Relaxed structures from a DFT study of a free-standing (001) film of 6 cation layers cut from polar orthorhombic (Pca21) HfO2; polar axis c, with 3 H2O taken up on each face and 1 × (H⁺ taken off on the positive face and H⁺ added on the negative face) per 26 Å² cell

They can include metastable forms, forms that only their symmetry keeps from distorting, and reference structures, such as a clean host or a free molecule. Many lattices were held, and may come from another functional. Learned potentials proposed many of the starting structures, and made any amorphous part.

A film (12 H, 12 Hf and 30 O atoms), relaxed in r2SCAN+rVV10:
54
Lattice="5.0147 0 0 0 5.2247 0 0 0 35.2" pbc="T T F"
H 1.617 5.185 6.978
O 2.428 5.219 7.492
H 2.282 0.687 8.175
H 2.73 4.12 8.888
O 2.153 1.406 9.805
H 1.438 2.088 9.841
O 2.88 4.047 9.854
H 3.994 5.165 10.122
O 4.6 0.634 10.506
O 0.414 3.264 10.656
Hf 3.67 2.434 11.077
Hf 1.381 4.988 11.104
O 2.308 1.234 12.337
O 2.758 3.859 12.325
O 4.614 1.951 12.99
O 0.434 4.591 13.03
Hf 3.685 0.178 13.62
Hf 1.342 2.78 13.589
O 2.289 1.367 14.861
O 2.725 3.973 14.856
O 4.621 0.663 15.492
O 0.387 3.27 15.473
Hf 3.667 2.438 16.114
Hf 1.344 5.042 16.106
O 2.288 1.234 17.379
O 2.716 3.85 17.378
O 4.628 1.939 17.983
O 0.375 4.548 17.978
Hf 3.664 0.173 18.624
Hf 1.342 2.783 18.624
O 2.295 1.38 19.904
O 2.713 3.989 19.902
O 4.631 0.681 20.485
O 0.371 3.288 20.477
Hf 3.678 2.44 21.149
Hf 1.326 5.05 21.14
O 2.273 1.251 22.424
O 2.726 3.868 22.419
O 4.657 1.89 23.006
O 0.34 4.504 22.959
Hf 3.638 0.17 23.631
Hf 1.354 2.801 23.657
O 2.332 1.358 24.915
O 2.701 3.986 24.888
H 0.705 0.696 25.378
O 4.833 0.294 25.515
H 4.419 2.715 25.485
O 0.303 3.065 25.507
H 0.031 4.513 25.632
H 2.529 1.607 25.834
H 2.588 4.094 25.838
H 1.249 2.773 26.833
O 2.098 2.679 27.347
H 1.861 2.365 28.222

A film (12 H, 12 Hf and 30 O atoms), relaxed in r2SCAN+rVV10:
54
Lattice="5.0147 0 0 0 5.2247 0 0 0 35.2" pbc="T T F"
H 1.622 5.135 6.996
O 2.433 5.174 7.509
H 2.286 0.644 8.191
H 2.735 4.079 8.904
O 2.157 1.364 9.82
H 1.442 2.046 9.857
O 2.885 4.005 9.871
H 3.998 5.123 10.138
O 4.604 0.592 10.523
O 0.419 3.222 10.674
Hf 3.675 2.393 11.094
Hf 1.386 4.947 11.121
O 2.763 3.818 12.342
O 2.313 1.193 12.353
O 4.619 1.909 13.006
O 0.439 4.55 13.047
Hf 3.69 0.137 13.636
Hf 1.347 2.738 13.605
O 2.294 1.325 14.877
O 2.731 3.93 14.872
O 4.626 0.621 15.509
O 0.392 3.227 15.488
Hf 3.673 2.395 16.131
Hf 1.349 4.999 16.121
O 2.293 1.192 17.396
O 2.721 3.807 17.393
O 4.633 1.897 18.003
O 0.379 4.502 17.988
Hf 3.672 0.129 18.638
Hf 1.35 2.741 18.641
O 2.3 1.334 19.923
O 2.719 3.949 19.915
O 4.644 0.631 20.494
O 0.382 3.253 20.497
Hf 3.693 2.395 21.157
Hf 1.34 5.008 21.163
O 2.295 1.205 22.445
O 2.749 3.824 22.434
O 4.693 1.845 22.967
O 0.373 4.464 23.024
Hf 3.664 0.141 23.645
Hf 1.38 2.744 23.674
O 2.422 1.367 24.927
O 2.736 3.965 24.915
H 4.382 3.211 25.383
O 4.814 0.4 25.544
O 0.265 2.851 25.498
H 0.672 5.21 25.482
H 0 1.417 25.634
H 2.633 1.599 25.836
H 2.594 4.065 25.875
H 1.124 3.214 26.864
O 1.928 3.393 27.423
H 1.624 3.86 28.204

A film (12 H, 12 Hf and 30 O atoms), relaxed in r2SCAN+rVV10:
54
Lattice="5.0147 0 0 0 5.2247 0 0 0 35" pbc="T T F"
H 1.783 2.839 6.987
O 2.547 2.596 7.516
H 2.635 3.299 8.2
H 2.24 1.515 8.906
O 2.862 3.988 9.82
H 3.576 4.669 9.84
O 2.142 1.407 9.878
H 1.028 2.522 10.156
O 0.419 3.222 10.522
O 4.609 0.624 10.682
Hf 3.64 2.349 11.123
Hf 1.351 5.02 11.101
O 2.266 1.221 12.347
O 2.715 3.82 12.355
O 0.411 4.536 13.014
O 4.589 1.955 13.051
Hf 3.683 0.142 13.608
Hf 1.34 2.763 13.641
O 2.3 1.333 14.877
O 2.737 3.952 14.88
O 4.639 0.631 15.493
O 0.405 3.247 15.513
Hf 3.682 2.402 16.126
Hf 1.358 5.022 16.134
O 2.309 1.21 17.398
O 2.738 3.82 17.398
O 4.65 1.908 17.998
O 0.397 4.523 18.003
Hf 3.684 0.143 18.644
Hf 1.362 2.757 18.643
O 2.311 1.349 19.923
O 2.73 3.963 19.92
O 4.652 0.646 20.499
O 0.392 3.267 20.5
Hf 3.701 2.41 21.161
Hf 1.349 5.023 21.164
O 2.301 1.221 22.445
O 2.756 3.839 22.436
O 4.697 1.863 22.975
O 0.382 4.482 23.028
Hf 3.669 0.154 23.645
Hf 1.385 2.762 23.679
O 2.403 1.359 24.924
O 2.764 3.961 24.921
H 4.379 3.232 25.367
H 0.652 0.021 25.516
O 0.267 2.884 25.501
O 4.797 0.443 25.552
H 5.009 1.461 25.636
H 2.629 1.585 25.829
H 2.568 4.155 25.859
H 1.026 3.499 26.861
O 1.756 3.879 27.417
H 1.341 4.508 28.013
